Relaxed crystal structures

HfP (P-6m2), relaxed in r2SCAN:
{"group": "P-6m2", "cell": {"a": 3.532, "c": 3.397}, "sites": [["Hf", "1a", 0, 0, 0], ["P", "1d", "1/3", "2/3", 0.5]]}

TcP (P-6m2), relaxed in r2SCAN:
{"group": "P-6m2", "cell": {"a": 3.319, "c": 2.928}, "sites": [["Tc", "1a", 0, 0, 0], ["P", "1d", "1/3", "2/3", 0.5]]}

TcP (P-6m2), relaxed in PBEsol:
{"group": "P-6m2", "cell": {"a": 3.297, "c": 2.92}, "sites": [["Tc", "1a", 0, 0, 0], ["P", "1d", "1/3", "2/3", 0.5]]}

TcSi (P-6m2), relaxed in PBEsol:
{"group": "P-6m2", "cell": {"a": 3.144, "c": 3.223}, "sites": [["Tc", "1a", 0, 0, 0], ["Si", "1d", "1/3", "2/3", 0.5]]}

NbSe (P-6m2), relaxed in PBEsol:
{"group": "P-6m2", "cell": {"a": 3.401, "c": 3.457}, "sites": [["Nb", "1a", 0, 0, 0], ["Se", "1d", "1/3", "2/3", 0.5]]}
